Relaxed surfaces of SnO6YTiK (P21/c)

Miller indices refer to the conventional cell with roughly a = 17.7 Å, b = 5.3 Å, c = 5.5 Å, beta = 92.4°. A slab's termination, or an adsorbate's site, needn't be the most stable one. Unless it was free, the lattice is the bulk crystal's, which may come from another functional.

A (001) slab (8 K, 48 O, 8 Sn, 8 Ti and 8 Y atoms), relaxed in r2SCAN+rVV10:
80
Lattice="5.3102 0 0 0 17.6937 0 0 0 26.505" pbc="T T F"
O 1.152 2.328 7.96
O 4.026 12.97 8.026
O 1.762 15.278 8.099
O 3.644 5.402 8.328
O 3.722 0.618 8.359
K 2.587 7.784 8.815
K 0.251 10.195 8.844
Sn 2.639 16.798 8.883
Y 2.471 3.616 9.037
Y 0.073 14.327 9.106
O 3.01 10.467 9.199
Sn 5.309 1.495 9.287
O 5.277 7.479 9.294
Ti 2.987 12.22 9.256
Ti 4.949 5.775 9.49
O 0.923 17.399 9.733
O 4.438 3.221 9.818
O 1.243 12.615 9.916
O 3.832 15.827 10.193
O 1.352 5.098 10.413
O 1.504 2.243 10.696
O 3.99 12.949 10.674
O 4.076 5.637 11.113
O 0.808 14.907 11.214
O 4.358 0.852 11.264
Sn 0.024 16.757 11.5
Y 0.001 3.671 11.831
K 2.731 10.235 11.849
O 0.055 10.69 11.813
Ti 0.238 12.403 11.774
O 2.291 7.558 11.938
K 5.051 7.979 11.934
Y 2.862 14.49 11.935
Ti 2.445 5.848 12.037
Sn 2.619 1.511 12.189
O 1.785 17.35 12.442
O 3.248 3.388 12.525
O 1.83 12.594 12.746
O 4.277 16.039 13.056
O 0.918 5.246 13.213
O 4.392 13.091 13.292
O 1.033 2.298 13.449
O 3.481 5.743 13.759
O 2.062 14.949 13.98
O 3.525 0.987 14.063
Sn 2.691 16.826 14.317
Ti 2.865 12.489 14.468
Y 2.448 3.847 14.57
K 0.259 10.358 14.571
O 3.02 10.779 14.567
Ti 5.072 5.934 14.731
O 5.255 7.647 14.692
K 2.579 8.102 14.657
Y 5.309 14.666 14.674
Sn 5.287 1.58 15.005
O 0.952 17.484 15.241
O 4.503 3.43 15.292
O 1.234 12.7 15.392
O 1.321 5.388 15.831
O 3.806 16.094 15.809
O 3.958 13.239 16.092
O 1.479 2.51 16.312
O 4.067 5.722 16.589
O 0.872 15.116 16.687
O 4.387 0.938 16.772
Ti 0.361 12.562 17.015
Ti 2.323 6.117 17.249
O 0.033 10.858 17.211
Sn 0.001 16.842 17.218
O 2.3 7.869 17.306
Y 5.237 4.01 17.399
Y 2.839 14.721 17.468
Sn 2.671 1.539 17.622
K 5.059 8.142 17.662
K 2.723 10.553 17.69
O 1.588 0.025 18.146
O 1.666 12.935 18.177
O 3.548 3.059 18.406
O 1.284 5.367 18.479
O 4.158 16.009 18.545

A (11-2) slab (20 K, 120 O, 20 Sn, 20 Ti and 20 Y atoms), relaxed in r2SCAN+rVV10:
200
Lattice="11.9462 0 0 -5.0384 17.773 0 0 0 27.6312" pbc="T T F"
O 7.472 6.367 7.19
O 8.377 0.037 7.84
O 11.114 1.081 7.817
K 1.891 7.681 7.901
O 3.771 12.818 8.149
O 6.915 3.393 8.156
O -2.045 12.66 8.151
Ti 7.85 5.182 8.301
Sn 5.239 17.159 8.381
O 7.116 16.291 8.635
Sn 7.765 1.66 8.688
Y 2.124 3.852 8.745
K 5.625 7.854 8.701
K -0.781 10.461 8.673
Ti 5.346 12.267 8.782
Y -0.674 14.25 8.754
O 0.887 15.869 8.778
O -0.087 3.833 8.924
O 3.809 5.308 8.945
O -0.551 7.519 8.95
O 5.354 10.538 8.895
O 4.719 15.362 8.93
O 7.114 13.026 8.959
O 3.774 2.482 9.105
O 9.546 5.407 9.057
O 1.003 12.979 9.259
Ti -0.544 5.827 9.443
Y 2.785 14.426 9.371
O 9.251 2.638 9.456
Sn 11.217 2.011 9.589
O 1.387 5.843 9.56
Ti -3.084 12.501 9.62
O -2.409 15.242 9.557
Sn -3.269 17.038 9.568
O 1.298 1.248 9.746
Y 5.323 3.901 9.828
O 6.901 5.728 9.794
K 2.961 10.666 9.918
K 8.928 8.046 10.023
O 8.881 10.8 9.997
O 6.448 1.11 10.12
O 3.226 7.884 10.181
O 10.291 0.158 10.268
Y 6.489 14.727 10.39
Sn 0.631 16.969 10.444
O -1.424 17.667 10.401
Ti 3.079 6.18 10.54
O 5.003 12.916 10.556
O -1.294 13.011 10.663
Sn 3.027 1.804 10.905
O 2.246 3.678 10.895
O 2.548 16.318 11
Y 9.159 4.173 11.068
O 0.641 10.891 11.146
Ti 0.564 12.628 11.07
O 7.051 3.628 11.348
O -0.869 5.677 11.286
K 6.552 10.63 11.274
O 0.064 15.246 11.331
O -3.996 16.388 11.327
O 4.778 5.57 11.438
O 2.468 13.389 11.402
O 11.059 2.75 11.495
K 0.708 8.245 11.453
O 8.095 13.424 11.527
O 6.5 7.948 11.558
Ti 6.648 6.244 11.729
O 4.634 2.643 11.792
Sn 4.193 17.189 11.84
Y -2.067 14.858 11.861
O 8.538 6.144 12.018
O 5.008 15.357 11.966
Sn 6.538 1.888 12.213
O 2.171 6.161 12.238
O 8.524 1.316 12.316
Y 0.697 4.286 12.284
Ti 4.197 12.836 12.281
K -1.765 10.834 12.375
O 5.647 0.055 12.497
O 4.029 11.13 12.489
O 1.826 1.341 12.59
O -1.565 8.162 12.731
K 4.181 8.448 12.7
Y 1.773 15.013 12.902
O 10.862 0.173 13.047
Ti -1.734 6.471 13.015
O 0.354 13.088 12.973
Sn -4.148 17.334 13.095
O 5.864 13.126 13.216
O 9.489 3.949 13.272
Sn 10.221 2.082 13.389
Y 4.451 4.38 13.382
Ti 7.74 12.97 13.446
O 7.899 11.25 13.55
O -2.193 16.589 13.461
O 6.333 5.829 13.669
O 3.35 16.593 13.678
O 2.33 3.997 13.806
K 1.773 10.928 13.781
O -2.257 13.619 13.78
O 7.371 15.514 13.826
O 0.012 5.892 13.851
K 7.928 8.583 13.85
O 6.35 2.918 13.953
O 3.368 13.682 13.963
O 1.801 8.261 14.082
O -0.053 2.922 14.171
Ti 1.961 6.541 14.185
Y 5.249 15.131 14.249
Sn -0.521 17.429 14.242
O 3.836 6.385 14.415
O 0.211 15.562 14.359
Sn 1.903 2.176 14.537
O 3.877 1.565 14.584
Ti -0.511 13.04 14.616
Y 7.927 4.498 14.729
O 9.346 6.423 14.659
K 5.519 11.062 14.932
O -0.68 11.349 14.9
O 0.967 0.397 15.041
O 9.092 1.683 15.134
O 5.672 8.381 15.143
O 6.215 0.422 15.315
K -0.481 8.677 15.256
Y -2.942 15.225 15.347
Ti 5.504 6.675 15.351
O 7.53 13.35 15.393
Sn 3.162 17.623 15.418
O 1.163 13.367 15.613
O 4.693 4.154 15.666
Sn 5.508 2.322 15.791
Y -0.179 4.653 15.77
O 5.067 16.868 15.839
Ti 3.053 13.267 15.902
O 1.606 6.087 16.105
O 3.201 11.563 16.073
O -1.358 16.761 16.136
O 7.233 6.122 16.23
K -2.954 11.266 16.178
O 4.923 13.941 16.193
O 1.75 3.123 16.304
O 9.637 4.265 16.3
O -1.377 13.834 16.345
O 2.65 15.883 16.283
K 3.148 8.881 16.358
O 9.059 8.62 16.485
O 7.152 3.193 16.631
Ti 9.136 6.883 16.562
Y 0.542 15.338 16.564
O 7.454 15.833 16.737
Sn 6.674 17.706 16.727
O -0.952 6.5 16.968
O 4.698 6.595 17.075
Ti 6.622 13.331 17.091
O 11.125 1.844 17.23
Sn 9.069 2.542 17.187
Y 3.211 4.784 17.241
O 4.447 1.58 17.363
O 8.291 0.628 17.511
O 6.475 11.627 17.45
O 0.819 8.71 17.634
K 0.773 11.465 17.608
K 6.74 8.845 17.713
O 2.8 13.783 17.837
Y 4.377 15.61 17.804
O 1.495 0.49 17.885
Ti 0.838 7.009 18.011
Sn -1.516 17.5 18.042
Sn 1.023 2.473 18.063
O 0.164 4.269 18.074
O -3.633 13.668 18.071
Ti -1.701 13.684 18.188
O 0.449 16.873 18.176
Y 6.915 5.085 18.261
O 8.697 6.532 18.372
O 5.927 17.029 18.526
O 0.154 14.104 18.574
O 4.982 4.149 18.701
O 2.586 6.485 18.673
O 4.347 8.973 18.736
O -1.695 11.992 18.682
O 5.892 14.203 18.686
O -2.159 15.678 18.708
Ti 4.354 7.244 18.849
Sn 6.974 0.078 18.944
O 8.813 3.642 18.853
Y 10.374 5.261 18.877
K 4.076 11.657 18.93
Y -4.369 15.658 18.886
O 2.584 3.22 18.996
K -1.465 9.05 18.958
Sn 4.461 2.352 19.25
Ti 1.85 14.329 19.33
O 5.93 6.693 19.482
O -0.201 6.851 19.48
O 2.786 16.118 19.475
K 7.81 11.83 19.73
O 3.625 0.656 19.814
O 6.362 1.701 19.791
O 2.229 13.144 20.441

A (221) slab (20 K, 120 O, 20 Sn, 20 Ti and 20 Y atoms), relaxed in r2SCAN+rVV10 with the first 80 atoms held:
200
Lattice="12.1604 0 0 1.6949 18.3955 0 0 0 28.1744" pbc="T T F"
O 7.429 9.115 11.801
O 12.57 14.75 11.813
O 1.016 9.6 11.886
K 6.545 14.463 11.95
O 10.931 3.367 11.998
Y 8.235 0.356 12.083
Ti 2.948 9.859 12.093
Sn 11.471 5.357 12.163
O 8.087 3.478 12.386
O 2.353 7.356 12.371
O 11.474 7.356 12.373
O 4.201 2.07 12.481
Sn 6.048 2.881 12.542
Y 9.224 7.847 12.502
O 6.519 11.812 12.643
K 12.606 12.133 12.629
Ti 4.098 16.77 12.597
O 7.471 6.3 12.685
O 4.821 9.361 12.658
O 10.527 9.822 12.659
O 1.521 2.275 13.194
K 10.241 14.837 13.25
O 4.168 15.159 13.236
O 12.321 17.149 13.22
O 5.866 17.61 13.22
Sn 2.944 5.694 13.336
Ti 6.589 10.201 13.281
Y 11.929 0.728 13.377
O 4.791 6.505 13.398
O 6.639 1.219 13.507
O 9.679 1.219 13.506
O 0.905 5.097 13.493
Sn 9.681 3.218 13.716
Y 0.757 8.219 13.796
Ti 7.739 17.111 13.786
O 10.222 5.208 13.881
K 4.142 12.507 13.929
O 9.671 17.371 13.993
O 2.508 9.774 14.097
O 10.278 12.22 14.065
O 7.649 15.41 14.109
O 3.258 17.856 14.078
O 8.256 10.259 14.182
K 1.624 15.123 14.246
O 6.01 4.026 14.293
Y 3.314 1.016 14.378
Ti 10.188 10.519 14.388
Sn 6.551 6.017 14.458
O 3.166 4.138 14.681
O 6.553 8.016 14.669
O 9.592 8.016 14.667
O 11.441 2.73 14.776
Sn 1.127 3.54 14.838
Y 4.303 8.506 14.798
O 1.598 12.471 14.938
K 7.685 12.793 14.925
Ti 11.338 17.429 14.893
O 2.55 6.959 14.981
O 12.061 10.02 14.954
O 5.606 10.481 14.954
O 8.761 2.935 15.49
K 5.32 15.497 15.545
O 11.407 15.818 15.532
O 7.4 17.808 15.516
O 13.105 18.269 15.516
Sn 10.183 6.354 15.632
Ti 1.668 10.86 15.577
Y 7.008 1.388 15.672
O 12.031 7.164 15.694
O 1.718 1.879 15.803
O 4.758 1.878 15.801
O 8.145 5.756 15.789
Sn 4.76 3.878 16.012
Y 7.996 8.878 16.092
Ti 2.818 17.771 16.082
O 5.301 5.868 16.177
K 11.382 13.167 16.224
O 4.75 18.03 16.288
O 8.803 0.12 16.373
O 5.357 12.88 16.361
O 3.613 8.772 7.504
O 12.026 6.016 7.811
O 7.881 0.735 8.039
K 1.423 10.096 8.196
K 7.876 13.37 8.417
O 4.067 16.703 8.519
O 9.909 16.107 8.59
O 11.478 0.749 8.658
Sn 0.599 4.475 8.801
Y 11.322 17.893 8.825
O 2.461 5.271 8.902
O 10.904 3.734 8.967
Ti 4.357 8.406 8.968
Sn 7.668 2.155 9.281
O 7.764 4.082 9.258
Y 10.723 6.804 9.29
O 5.53 14.158 9.312
Ti 5.489 15.936 9.268
O 5.99 9.025 9.447
O 7.188 16.783 9.39
O 7.978 10.819 9.507
K 11.436 14.097 9.472
O 12.267 8.367 9.615
O 12.976 16.494 9.578
Y 2.599 17.926 9.664
O 3.882 2.743 9.801
O 4.333 6.697 9.942
O 1.006 2.839 10.035
Sn 4.102 4.67 9.984
Ti 7.858 9.168 9.96
Ti 8.956 16.196 10.105
Sn 11.157 2.157 10.161
O 7.446 6.939 10.152
O 3.191 9.126 10.228
O 11.527 11.153 10.226
K 5.371 11.548 10.2
O 9.243 1.434 10.312
Y 1.848 7.187 10.286
O 9.699 8.671 10.255
O 12.41 5.676 10.449
O 8.919 14.516 10.634
K 2.976 14.236 10.711
O 6.506 1.581 10.84
Ti 11.519 9.582 10.933
O 10.692 17.029 10.886
O 2.519 0.49 11.038
Sn 7.858 5.11 10.979
O 5.13 16.413 11.014
Y 4.74 0.003 11.054
O 9.739 5.85 11.106
O 5.789 4.566 11.25
O 11.684 0.567 11.268
Sn 2.494 2.478 11.372
Ti 12.662 16.454 11.452
O 2.928 4.576 11.641
Y 5.776 7.482 11.582
K 9.13 11.928 11.557
O 3.091 11.53 11.739
O 2.451 16.671 11.663
O 8.168 17.23 11.828
O 9.759 10.4 16.347
O 2.675 16.1 16.435
O 1.143 4.659 16.533
O 3.315 10.959 16.511
Y 10.456 1.753 16.592
K 8.797 15.702 16.617
Ti 5.264 11.176 16.722
Sn 1.577 6.757 16.802
O 10.442 4.669 16.925
O 4.547 8.667 16.906
O 6.493 3.385 17.069
O 1.552 8.745 17.136
Y 11.492 9.232 17.12
Sn 8.374 4.125 17.195
O 12.796 11.217 17.16
Ti 6.408 18.048 17.241
O 9.726 7.654 17.335
O 7.234 10.601 17.288
O 9.007 13.114 17.54
K 2.79 13.394 17.463
O 3.822 3.559 17.725
O 0.881 0.108 17.947
O 6.533 0.564 17.919
Y 2.223 2.048 17.888
O 6.988 7.8 17.862
O 6.399 16.477 17.948
O 8.786 2.296 18.022
Sn 5.075 7.078 18.013
K 12.555 16.082 17.975
O 3.065 6.396 18.139
Ti 8.97 11.434 18.069
Ti 8.374 0.066 18.214
O 11.898 2.537 18.232
Sn 12.129 4.565 18.19
O 12.35 6.492 18.373
Y 3.167 9.704 18.51
O 3.965 0.868 18.559
O 4.95 11.136 18.596
O 10.242 0.21 18.727
K 6.49 13.533 18.702
O 9.948 16.811 18.667
O 10.738 10.847 18.784
Y 5.509 2.43 18.884
O 8.468 5.153 18.917
Sn 8.564 7.079 18.893
Ti 12.437 11.694 18.906
O 12.396 13.472 18.862
Ti 11.874 0.829 19.206
O 5.327 5.501 19.208
O 1.61 3.964 19.272
Y 6.605 9.737 19.35
Sn 3.472 4.76 19.373
O 4.754 8.485 19.516
O 8.018 11.523 19.584
O 1.699 10.927 19.655
K 10.05 14.26 19.757
K 4.343 17.534 19.978
O 8.35 8.5 20.135
O 4.206 3.219 20.364
O 0.458 0.463 20.67

A (32-1) slab (20 K, 120 O, 20 Sn, 20 Ti and 20 Y atoms), relaxed in r2SCAN+rVV10 with the first 76 atoms held:
200
Lattice="12.1604 0 0 1.9781 18.9654 0 0 0 27.2513" pbc="T T F"
O 3.901 6.163 11.549
O 4.734 11.5 11.535
O 8.746 14.002 11.61
Y 6.95 15.435 11.82
Ti 5.834 6.244 11.87
O 11.383 17.046 11.919
O 7.707 5.505 12.019
Ti 4.664 13.169 12.001
Y 3.642 3.907 12.233
O 1.661 15.747 12.221
O 4.7 15.747 12.219
O 11.03 0.741 12.329
O 1.251 5.872 12.298
K 2.19 10.86 12.317
O 5.953 18.37 12.319
O 5.435 2.188 12.414
O 8.215 11.171 12.382
Sn 13.23 17.654 12.458
Sn 0.908 1.312 12.566
O 5.923 7.794 12.643
O 8.703 16.777 12.61
O 8.186 0.595 12.706
K 11.948 8.105 12.708
O 12.887 13.093 12.726
O 3.108 18.224 12.695
O 9.438 3.218 12.805
O 12.478 3.219 12.804
Y 10.496 15.058 12.791
Ti 9.474 5.797 13.023
O 6.432 13.46 13.006
O 2.755 1.919 13.106
Y 7.188 3.53 13.205
Ti 8.305 12.721 13.154
O 5.393 4.964 13.414
O 9.404 7.466 13.49
O 10.237 12.803 13.476
K 5.887 10.371 13.577
Sn 4.703 17.212 13.597
Sn 4.515 0.889 13.655
K 3.331 7.73 13.674
O 11.141 5.298 13.776
O 11.974 10.635 13.761
O 3.825 13.137 13.837
Y 2.03 14.571 14.046
Ti 0.913 5.38 14.097
O 6.462 16.182 14.145
O 2.786 4.641 14.246
Ti 11.904 12.304 14.228
O 8.901 14.882 14.447
O 11.94 14.883 14.446
Y 10.882 3.043 14.46
O 8.491 5.008 14.525
K 9.43 9.996 14.543
O 13.192 17.506 14.545
O 0.514 1.324 14.641
O 3.295 10.307 14.608
O 8.087 18.842 14.556
Sn 8.31 16.789 14.685
Sn 8.148 0.447 14.793
O 3.782 15.913 14.837
O 1.002 6.93 14.87
K 7.027 7.241 14.934
O 10.348 17.36 14.922
O 5.243 18.696 14.933
O 4.517 2.354 15.032
O 7.557 2.354 15.031
O 7.966 12.229 14.953
Y 5.576 14.194 15.018
O 1.511 12.596 15.232
O 9.995 1.055 15.333
Ti 4.553 4.932 15.25
Y 2.267 2.666 15.432
Ti 3.384 11.857 15.381
O 0.472 4.099 15.641
O 4.483 6.601 15.717
O 5.316 11.938 15.702
O 5.977 6.496 7.492
O 11.593 7.076 7.769
O 2.999 4.221 7.851
O 1.726 1.221 7.954
O 9.283 3.823 8.006
Y 1.165 5.73 8.021
K 9.35 10.338 7.97
O 5.591 12.975 8.002
K 2.981 13.213 8.048
O 11.126 0.76 8.216
Sn 10.75 2.65 8.365
O 12.426 3.769 8.598
Ti 7.134 7.345 8.57
O 4.316 15.347 8.579
Y 4.557 5.492 8.804
O 7.106 9.085 8.772
Ti 5.886 14.469 8.792
Sn 2.299 2.742 9.031
O 8.872 6.688 8.951
O 2.828 6.842 8.986
O 7.843 14.518 8.957
K 13.128 9.507 9.102
O 9.703 12.583 9.226
Sn 0.604 0.162 9.251
Ti 10.771 7.085 9.392
O 13.6 14.889 9.47
O 3.951 1.521 9.807
Ti 9.364 14.197 9.808
Y 11.989 16.304 9.836
O 4.131 17.998 9.816
K 6.997 11.75 9.854
O 9.802 16.331 9.927
Y 8.66 4.656 10.011
O 12.591 6.345 9.956
O 10.745 8.723 9.984
O 13.19 12.007 10.042
O 6.607 16.616 10.027
O 6.199 6.697 10.058
O 8.934 0.173 10.17
K 4.69 9.14 10.235
O 10.407 2.987 10.324
O 5.242 3.998 10.315
O 13.731 17.678 10.264
Sn 6.007 18.42 10.263
O 6.051 0.094 10.404
Y 3.316 15.866 10.425
O 0.982 1.67 10.549
Sn 5.831 2.092 10.45
O 2.254 4.118 10.505
O 5.688 13.955 10.592
O 7.669 2.766 10.808
Ti 2.197 6.734 10.841
Ti 13.244 13.565 10.823
O 11.379 14.352 10.771
Y 12.135 4.355 11.039
O 10.274 5.769 11.049
K 10.815 11.413 11.207
Sn 9.628 17.971 11.202
O 2.13 8.413 11.267
K 8.298 8.606 11.349
O 3.004 13.668 11.26
Sn 9.398 1.638 11.469
Sn 11.98 16.463 15.782
K 13.08 9.495 15.902
Sn 11.751 0.13 16.049
O 6.214 4.433 15.991
K 10.563 6.688 16.045
O 7.088 9.688 15.984
O 11.105 12.332 16.202
Y 9.243 13.746 16.213
Ti 8.134 4.536 16.428
Ti 7.021 11.367 16.41
O 13.709 15.335 16.443
O 10 3.749 16.48
O 3.53 4.146 16.66
O 6.964 13.983 16.747
O 8.236 16.431 16.702
Y 5.901 2.235 16.826
Sn 3.387 16.009 16.801
O 3.167 18.007 16.848
O 3.976 14.103 16.936
O 10.971 15.114 16.927
O 7.647 0.423 16.987
K 4.528 8.961 17.017
Sn 5.189 18.646 16.988
O 12.444 17.928 17.081
O 2.611 1.485 17.225
O 8.188 6.094 17.21
O 3.019 11.404 17.194
Y 12.718 13.445 17.24
O 11.577 1.77 17.324
O 10.633 9.378 17.267
O 8.787 11.756 17.295
O 5.087 0.103 17.436
Y 9.39 1.797 17.415
Ti 12.014 3.904 17.443
K 2.22 6.351 17.397
O 5.267 16.581 17.444
O 7.778 3.212 17.782
Ti 10.607 11.016 17.86
O 11.676 5.518 18.025
Sn 8.614 17.939 18
K 8.251 8.594 18.149
Sn 6.918 15.359 18.22
O 1.374 3.583 18.294
O 6.39 11.259 18.265
O 12.507 11.413 18.301
Y 4.661 12.609 18.448
Ti 3.332 3.632 18.459
O 2.112 9.016 18.479
O 4.902 2.755 18.672
Ti 2.084 10.756 18.682
O 8.952 14.332 18.653
Sn 10.628 15.451 18.887
O 10.253 17.341 19.035
K 6.237 4.888 19.203
O 3.626 5.126 19.249
Y 8.053 12.371 19.23
O 12.095 14.278 19.245
K 12.028 7.763 19.281
O 7.491 16.88 19.297
O 6.219 13.88 19.4
O 9.785 11.025 19.482
O 3.241 11.605 19.759
